Relaxed structures: P63/mmc Ti(0001) on P6322 BaAl2O4(0001)

3 cells of Ti(0001) on 1 of BaAl2O4(0001), with [01-10] along [11-20]; the film is strained by +2.1% and +2.1% in the plane and −1.3% along its normal. The learned potential PET-MAD placed the film on the substrate, for up to three pairs of terminations. DFT then relaxed up to 6 Å on each side of the interface, with the rest of the substrate held and the rest of the film rigid, and the same atoms of each slab alone.

The strained slab of P63/mmc Ti(0001) alone (Ti15), relaxed in r2SCAN+rVV10:
15
Lattice="5.1834 0 0 -2.5917 4.489 0 0 0 22.4" pbc="T T F"
Ti 0.758 0.827 6.761
Ti 3.35 2.323 6.761
Ti 0.758 3.819 6.761
Ti 4.213 0.824 8.881
Ti 1.621 2.321 8.881
Ti -0.971 3.817 8.881
Ti 0.754 0.818 11.197
Ti 3.346 2.315 11.197
Ti 0.754 3.811 11.197
Ti 4.209 0.814 13.524
Ti 1.618 2.31 13.524
Ti -0.974 3.807 13.524
Ti 0.75 0.813 15.665
Ti 3.342 2.309 15.665
Ti 0.75 3.805 15.665

The interface (Al10Ba5O20Ti15), relaxed in r2SCAN+rVV10:
50
Lattice="5.1834 0 0 -2.5917 4.489 0 0 0 44.8" pbc="T T F"
Al 2.585 1.495 6.578
O 3.333 0.004 6.796
O 0.919 1.592 6.788
O 3.5 2.888 6.808
Al -0.005 2.991 7.228
O 0.004 2.99 8.978
Ba 2.587 4.488 8.962
Al 0 2.993 10.716
O 1.823 0 11.194
O -0.911 1.579 11.194
O 1.68 2.91 11.194
Al 2.592 1.496 11.671
Ba 0 0 13.41
O 2.592 1.496 13.41
Al 2.592 1.496 15.15
O 3.361 0 15.627
O 0.911 1.579 15.627
O -1.68 2.91 15.627
Al 0 2.993 16.105
Ba 0 0 17.844
O 0 2.993 17.844
Al 0 2.993 19.583
O 1.823 0 20.061
O -0.911 1.579 20.061
O 1.68 2.91 20.061
Al 2.592 1.496 20.538
O 2.591 1.496 22.277
Ba -2.59 4.488 22.274
Al 2.594 1.494 24.018
O 0.918 1.605 24.494
O -1.654 2.89 24.491
O 0.745 4.475 24.489
Al 0.003 2.991 25.043
Ba 2.591 4.485 26.526
O 0.003 2.994 26.818
Ti -0.004 2.982 28.738
Ti 2.604 1.506 29.374
Ti 0.009 0.003 29.605
Ti -0.884 1.618 31.531
Ti 1.665 2.911 31.54
Ti -0.733 4.47 31.532
Ti 0.008 0.004 33.796
Ti 2.6 1.501 33.796
Ti 0.008 2.997 33.796
Ti 1.732 0.006 36.123
Ti -0.86 1.503 36.123
Ti 1.732 2.999 36.123
Ti 0.001 0.004 38.265
Ti 2.593 1.5 38.265
Ti 0.001 2.996 38.265
